Relaxed structures: I-42d CuBS2(101) on P3221 SiO2(10-10)

2 cells of CuBS2(101) on 2 of SiO2(10-10), with [010] along [1-210]; the film is strained by +4.6% and −2.0% in the plane and −0.3% along its normal. The learned potential PET-MAD placed the film on the substrate, for up to three pairs of terminations. DFT then relaxed up to 6 Å on each side of the interface, with the rest of the substrate held and the rest of the film rigid, and the same atoms of each slab alone.

The interface (20 B, 20 Cu, 60 O, 40 S and 30 Si atoms), relaxed in r2SCAN+rVV10:
170
Lattice="4.874 0 0 0 10.7655 0 0 0 56" pbc="T T F"
O 0.984 3.945 7.011
O 0.984 9.328 7.011
O 2.753 0.761 7.249
O 2.753 6.143 7.249
Si 1.468 5.165 7.8
Si 1.468 10.547 7.8
Si 3.839 1.584 8.018
Si 3.839 6.967 8.018
O 0.406 1.032 8.107
O 0.406 6.415 8.107
O 3.558 2.802 8.962
O 3.558 8.185 8.962
O 1.97 4.863 9.365
O 1.97 10.246 9.365
Si 2.636 3.586 10.06
Si 2.636 8.969 10.06
O 1.626 2.47 10.635
O 1.626 7.852 10.635
O 3.572 4.16 11.246
O 3.572 9.543 11.246
O 4.532 1.18 11.769
O 4.532 6.563 11.769
Si 1.129 1.802 12.014
Si 1.129 7.185 12.014
Si 3.569 0 12.315
Si 3.569 5.383 12.315
O 2.092 0.604 12.541
O 2.092 5.987 12.541
O 1.107 2.984 13.109
O 1.107 8.367 13.109
O 4.112 4.779 13.707
O 4.112 10.161 13.707
Si 0.173 3.588 14.276
Si 0.173 8.971 14.276
O 4.112 2.398 14.844
O 4.112 7.781 14.844
O 1.107 4.193 15.442
O 1.107 9.575 15.442
O 2.092 1.19 16.01
O 2.092 6.573 16.01
Si 3.569 1.794 16.236
Si 3.569 7.177 16.236
Si 1.132 0 16.536
Si 1.132 5.383 16.536
O 4.529 0.604 16.762
O 4.529 5.987 16.762
O 3.544 2.984 17.33
O 3.544 8.367 17.33
O 1.675 4.779 17.928
O 1.675 10.161 17.928
Si 2.61 3.588 18.497
Si 2.61 8.971 18.497
O 1.675 2.398 19.065
O 1.675 7.781 19.065
O 3.544 4.193 19.663
O 3.544 9.575 19.663
O 4.529 1.19 20.231
O 4.529 6.573 20.231
Si 1.132 1.794 20.457
Si 1.132 7.177 20.457
Si 3.569 0 20.757
Si 3.569 5.383 20.757
O 2.092 0.604 20.983
O 2.092 5.987 20.983
O 1.107 2.984 21.551
O 1.107 8.367 21.551
O 4.158 4.824 22.147
O 4.122 10.152 22.136
Si 0.188 3.612 22.712
Si 0.315 9.11 22.75
O 4.07 2.425 23.2
O 1.438 9.906 23.594
O 4.383 8.143 23.768
O 1.132 4.169 23.895
O 2.54 6.345 24.172
Si 3.7 1.837 24.655
O 2.148 1.409 24.754
Si 1.231 0.084 24.887
Si 1.489 5.361 24.924
Si 3.768 7.141 24.87
O 4.556 0.517 24.981
O 0.116 6.153 25.328
O 4.112 3.013 25.684
O 2.307 4.809 26.226
O 3.045 7.864 26.151
O 1.512 9.989 26.202
Si 3.397 3.796 26.895
Si 2.023 8.739 27.061
O 2.555 2.614 27.659
O 0.695 8.019 27.699
S 0.138 4.396 28.166
S 3.273 9.68 28.528
B 4.722 8.126 28.814
B 2.231 2.412 28.936
S 0.986 1.019 29.236
S 3.368 6.678 29.229
B 4.121 4.994 29.725
B 1.915 10.239 29.945
S 2.999 3.421 30.297
S 0.741 8.785 30.362
Cu 4.357 1.643 30.839
Cu 1.921 6.973 30.919
S 0.4 5.352 31.379
S 2.931 10.753 31.503
Cu 1.758 3.71 32.12
Cu 4.256 9.064 32.114
S 0.663 1.892 32.776
S 3.111 7.273 32.785
B 1.903 0.394 33.109
B 4.342 5.772 33.074
S 3.378 4.129 33.648
S 0.941 9.512 33.648
B 4.334 2.475 34.193
B 1.897 7.858 34.193
S 3.118 0.96 34.511
S 0.681 6.343 34.511
Cu 1.858 4.559 35.262
Cu 4.295 9.941 35.262
S 0.449 2.871 35.82
S 2.886 8.254 35.82
Cu 1.862 1.181 36.374
Cu 4.299 6.564 36.374
S 3.115 4.785 37.125
S 0.678 10.167 37.125
B 4.335 3.272 37.448
B 1.898 8.655 37.448
S 3.378 1.615 37.988
S 0.941 6.998 37.988
B 1.897 5.344 38.534
B 4.334 10.727 38.534
S 0.681 3.829 38.852
S 3.118 9.211 38.852
Cu 1.858 2.045 39.602
Cu 4.295 7.428 39.602
S 0.449 0.357 40.161
S 2.886 5.74 40.161
Cu 4.299 4.05 40.715
Cu 1.862 9.433 40.715
S 3.115 2.271 41.465
S 0.678 7.653 41.465
B 4.335 0.758 41.789
B 1.898 6.141 41.789
S 0.941 4.484 42.329
S 3.378 9.867 42.329
B 1.897 2.83 42.874
B 4.334 8.213 42.874
S 0.681 1.315 43.192
S 3.118 6.697 43.192
Cu 4.295 4.914 43.942
Cu 1.858 10.296 43.942
S 2.875 3.247 44.499
S 0.438 8.63 44.499
Cu 4.302 1.586 45.043
Cu 1.865 6.968 45.043
S 0.691 5.189 45.798
S 3.128 10.572 45.798
B 1.885 3.668 46.121
B 4.322 9.051 46.121
S 0.928 2.023 46.66
S 3.365 7.406 46.66
B 1.94 0.39 47.239
B 4.377 5.773 47.239
S 3.173 4.196 47.511
S 0.736 9.579 47.511
Cu 4.071 2.201 48.032
Cu 1.634 7.583 48.032
Cu 1.822 5.092 48.858
Cu 4.259 10.475 48.858
S 2.529 0.876 48.995
S 0.092 6.259 48.995

The strained slab of I-42d CuBS2(101) alone (20 B, 20 Cu and 40 S atoms), relaxed in r2SCAN+rVV10:
80
Lattice="4.874 0 0 0 10.7655 0 0 0 33.6" pbc="T T F"
S 0.679 4.282 6.574
S 3.116 9.665 6.574
S 0.958 1.173 7.192
S 3.395 6.556 7.192
B 1.615 2.93 7.423
B 4.052 8.313 7.423
B 4.369 5.004 7.874
B 1.932 10.386 7.874
S 3.175 3.362 8.264
S 0.738 8.745 8.264
Cu 4.384 1.597 8.897
Cu 1.947 6.979 8.897
S 0.458 5.364 9.518
S 2.895 10.747 9.518
Cu 1.865 3.658 10.047
Cu 4.302 9.041 10.047
S 0.685 1.884 10.812
S 3.122 7.267 10.812
B 1.913 0.388 11.137
B 4.35 5.771 11.137
S 3.383 4.115 11.68
S 0.946 9.498 11.68
B 4.339 2.461 12.226
B 1.902 7.843 12.226
S 3.123 0.945 12.544
S 0.685 6.328 12.544
Cu 1.863 4.545 13.294
Cu 4.3 9.927 13.294
S 0.454 2.857 13.852
S 2.891 8.24 13.852
Cu 1.866 1.167 14.407
Cu 4.303 6.55 14.407
S 3.12 4.77 15.157
S 0.683 10.153 15.157
B 4.34 3.258 15.481
B 1.903 8.641 15.481
S 3.383 1.601 16.021
S 0.946 6.984 16.021
B 1.902 5.33 16.566
B 4.339 10.712 16.566
S 0.685 3.814 16.884
S 3.123 9.197 16.884
Cu 1.863 2.03 17.634
Cu 4.3 7.413 17.634
S 0.454 0.343 18.193
S 2.891 5.726 18.193
Cu 4.303 4.036 18.747
Cu 1.866 9.419 18.747
S 3.12 2.256 19.498
S 0.683 7.639 19.498
B 4.34 0.744 19.821
B 1.903 6.127 19.821
S 0.946 4.47 20.361
S 3.383 9.853 20.361
B 1.902 2.816 20.907
B 4.339 8.198 20.907
S 0.685 1.3 21.225
S 3.123 6.683 21.225
Cu 4.3 4.899 21.975
Cu 1.863 10.282 21.975
S 2.88 3.233 22.531
S 0.443 8.616 22.531
Cu 4.307 1.571 23.076
Cu 1.87 6.954 23.076
S 0.695 5.175 23.83
S 3.132 10.558 23.83
B 1.89 3.654 24.153
B 4.327 9.037 24.153
S 0.933 2.009 24.692
S 3.37 7.392 24.692
B 1.945 0.376 25.271
B 4.382 5.759 25.271
S 3.178 4.182 25.543
S 0.741 9.565 25.543
Cu 4.076 2.187 26.064
Cu 1.639 7.569 26.064
Cu 1.826 5.078 26.89
Cu 4.263 10.461 26.89
S 2.533 0.862 27.027
S 0.096 6.245 27.027

The interface (20 B, 20 Cu, 60 O, 40 S and 30 Si atoms), relaxed in r2SCAN+rVV10:
170
Lattice="4.874 0 0 0 10.7655 0 0 0 56" pbc="T T F"
O 0.984 3.945 7.084
O 0.984 9.328 7.084
O 2.753 0.761 7.322
O 2.753 6.143 7.322
Si 1.468 5.165 7.873
Si 1.468 10.547 7.873
Si 3.839 1.584 8.091
Si 3.839 6.967 8.091
O 0.406 1.032 8.18
O 0.406 6.415 8.18
O 3.558 2.802 9.035
O 3.558 8.185 9.035
O 1.97 4.863 9.437
O 1.97 10.246 9.437
Si 2.636 3.586 10.133
Si 2.636 8.969 10.133
O 1.626 2.47 10.708
O 1.626 7.852 10.708
O 3.572 4.16 11.319
O 3.572 9.543 11.319
O 4.532 1.18 11.842
O 4.532 6.563 11.842
Si 1.129 1.802 12.087
Si 1.129 7.185 12.087
Si 3.569 0 12.388
Si 3.569 5.383 12.388
O 2.092 0.604 12.614
O 2.092 5.987 12.614
O 1.107 2.984 13.182
O 1.107 8.367 13.182
O 4.112 4.779 13.78
O 4.112 10.161 13.78
Si 0.173 3.588 14.348
Si 0.173 8.971 14.348
O 4.112 2.398 14.917
O 4.112 7.781 14.917
O 1.107 4.193 15.515
O 1.107 9.575 15.515
O 2.092 1.19 16.083
O 2.092 6.573 16.083
Si 3.569 1.794 16.309
Si 3.569 7.177 16.309
Si 1.132 0 16.609
Si 1.132 5.383 16.609
O 4.529 0.604 16.835
O 4.529 5.987 16.835
O 3.544 2.984 17.403
O 3.544 8.367 17.403
O 1.675 4.779 18.001
O 1.675 10.161 18.001
Si 2.61 3.588 18.569
Si 2.61 8.971 18.569
O 1.675 2.398 19.138
O 1.675 7.781 19.138
O 3.544 4.193 19.736
O 3.544 9.575 19.736
O 4.529 1.19 20.304
O 4.529 6.573 20.304
Si 1.132 1.794 20.53
Si 1.132 7.177 20.53
Si 3.569 0 20.83
Si 3.569 5.383 20.83
O 2.092 0.604 21.056
O 2.092 5.987 21.056
O 1.107 2.984 21.624
O 1.107 8.367 21.624
O 4.093 4.747 22.211
O 4.158 10.214 22.225
Si 0.271 3.684 22.82
Si 0.184 8.994 22.78
O 4.061 7.804 23.242
O 1.345 4.489 23.712
O 4.339 2.642 23.761
O 1.13 9.526 23.975
O 2.404 0.984 24.402
O 2.095 6.801 24.729
Si 3.638 7.266 24.7
Si 3.71 1.767 24.965
Si 1.169 5.496 24.961
O 4.508 5.975 25.104
Si 1.363 10.701 25.057
O 4.825 0.658 25.406
O 3.974 8.511 25.697
O 3.15 2.669 26.198
O 1.466 4.685 26.299
O 2.059 10.11 26.439
Si 3.121 8.972 26.997
Si 1.921 3.336 27.056
O 0.756 2.352 27.471
O 2.46 7.664 27.606
Cu 1.142 0.632 28.319
Cu 3.571 6.298 28.412
S 4.677 9.657 28.508
S 2.805 4.224 28.805
Cu 4.165 2.403 29.085
Cu 1.259 7.997 29.184
S 2.724 0.782 29.884
S 0.336 6.142 29.94
B 3.881 10.007 30.248
B 1.618 4.589 30.299
S 0.607 2.984 30.801
S 2.948 8.363 30.784
B 1.534 1.351 31.328
B 3.96 6.718 31.343
S 0.286 10.591 31.626
S 2.762 5.21 31.722
Cu 3.955 3.425 32.405
Cu 1.474 8.838 32.415
S 2.52 1.76 32.961
S 0.071 7.161 32.966
Cu 3.926 0.103 33.52
Cu 1.489 5.486 33.52
S 0.306 3.707 34.27
S 2.743 9.089 34.27
B 1.526 2.195 34.593
B 3.963 7.577 34.593
S 0.569 0.537 35.134
S 3.006 5.92 35.134
B 3.962 4.266 35.679
B 1.525 9.649 35.679
S 2.745 2.751 35.997
S 0.308 8.133 35.997
Cu 3.923 0.967 36.747
Cu 1.486 6.35 36.747
S 0.076 4.662 37.306
S 2.514 10.045 37.306
Cu 1.489 2.972 37.86
Cu 3.926 8.355 37.86
S 0.306 1.193 38.611
S 2.743 6.576 38.611
B 3.963 5.063 38.934
B 1.526 10.446 38.934
S 3.006 3.406 39.474
S 0.569 8.789 39.474
B 3.962 1.752 40.019
B 1.525 7.135 40.019
S 2.745 0.237 40.337
S 0.308 5.62 40.337
Cu 1.486 3.836 41.088
Cu 3.923 9.219 41.088
S 0.076 2.148 41.646
S 2.514 7.531 41.646
Cu 1.489 0.458 42.201
Cu 3.926 5.841 42.201
S 2.743 4.062 42.951
S 0.306 9.444 42.951
B 3.963 2.55 43.274
B 1.526 7.932 43.274
S 3.006 0.892 43.815
S 0.569 6.275 43.815
B 1.532 4.62 44.355
B 3.969 10.002 44.355
S 0.309 3.123 44.675
S 2.746 8.506 44.675
Cu 1.471 1.346 45.445
Cu 3.908 6.729 45.445
S 2.509 5.018 45.976
S 0.072 10.401 45.976
Cu 4.014 3.416 46.581
Cu 1.577 8.799 46.581
S 2.803 1.648 47.243
S 0.366 7.031 47.243
B 1.555 5.377 47.622
B 3.992 10.76 47.622
B 1.242 2.072 48.09
B 3.679 7.455 48.09
S 0.578 3.822 48.315
S 3.015 9.204 48.315
S 0.317 0.695 48.922
S 2.754 6.078 48.922

The strained slab of I-42d CuBS2(101) alone (20 B, 20 Cu and 40 S atoms), relaxed in r2SCAN+rVV10:
80
Lattice="4.874 0 0 0 10.7655 0 0 0 33.6" pbc="T T F"
S 2.14 4.114 6.58
S 4.577 9.497 6.58
Cu 3.868 5.284 6.704
Cu 1.431 10.667 6.704
Cu 3.706 2.781 7.523
Cu 1.269 8.164 7.523
S 2.787 0.786 8.056
S 0.35 6.169 8.056
B 1.563 4.605 8.336
B 4 9.988 8.336
S 0.543 2.964 8.901
S 2.98 8.347 8.901
B 1.494 1.323 9.451
B 3.931 6.705 9.451
S 2.739 5.187 9.781
S 0.302 10.57 9.781
Cu 3.922 3.41 10.513
Cu 1.485 8.793 10.513
S 2.492 1.754 11.07
S 0.055 7.136 11.07
Cu 3.909 0.085 11.624
Cu 1.472 5.468 11.624
S 0.289 3.688 12.374
S 2.726 9.071 12.374
B 1.509 2.176 12.698
B 3.946 7.559 12.698
S 0.551 0.519 13.238
S 2.989 5.902 13.238
B 3.945 4.248 13.783
B 1.508 9.631 13.783
S 2.728 2.732 14.101
S 0.291 8.115 14.101
Cu 3.906 0.949 14.852
Cu 1.469 6.332 14.852
S 0.06 4.644 15.41
S 2.497 10.027 15.41
Cu 1.472 2.954 15.964
Cu 3.909 8.337 15.964
S 0.289 1.175 16.715
S 2.726 6.557 16.715
B 3.946 5.045 17.038
B 1.509 10.428 17.038
S 2.989 3.388 17.578
S 0.551 8.771 17.578
B 3.945 1.734 18.124
B 1.508 7.117 18.124
S 2.728 0.219 18.442
S 0.291 5.601 18.442
Cu 1.469 3.818 19.192
Cu 3.906 9.2 19.192
S 0.06 2.13 19.751
S 2.497 7.513 19.751
Cu 1.472 0.44 20.305
Cu 3.909 5.823 20.305
S 2.726 4.043 21.055
S 0.289 9.426 21.055
B 3.946 2.531 21.379
B 1.509 7.914 21.379
S 2.989 0.874 21.919
S 0.551 6.257 21.919
B 1.515 4.601 22.459
B 3.952 9.984 22.459
S 0.292 3.105 22.779
S 2.729 8.488 22.779
Cu 1.454 1.328 23.549
Cu 3.891 6.711 23.549
S 2.492 5 24.08
S 0.055 10.383 24.08
Cu 3.997 3.398 24.685
Cu 1.56 8.781 24.685
S 2.786 1.63 25.347
S 0.349 7.013 25.347
B 1.538 5.359 25.727
B 3.975 10.742 25.727
B 1.225 2.054 26.195
B 3.662 7.437 26.195
S 0.561 3.804 26.419
S 2.998 9.186 26.419
S 0.3 0.677 27.027
S 2.737 6.06 27.027
